Relaxed crystal structures

AgCO2 (P21/c), relaxed in r2SCAN:
{"group": "P2_1/c", "cell": {"a": 3.357, "b": 6.298, "c": 9.453, "beta": 103.21}, "sites": [["Ag", "4e", 0.1363, 0.0053, 0.1527], ["C", "4e", 0.4026, 0.6115, 0.0026], ["O", "4e", 0.157, 0.6724, 0.8887], ["O", "4e", 0.4967, 0.2126, 0.3803]]}

RbAgCO3 (Ibca), relaxed in r2SCAN:
{"group": "Ibca", "cell": {"a": 5.922, "b": 6.048, "c": 21.036}, "sites": [["Rb", "8e", 0, 0.25, 0.1796], ["Ag", "8d", 0.25, 0.1407, 0], ["C", "8e", 0, 0.25, 0.3766], ["O", "8e", 0, 0.25, 0.3161], ["O", "16f", 0.137, 0.1182, 0.9062]]}
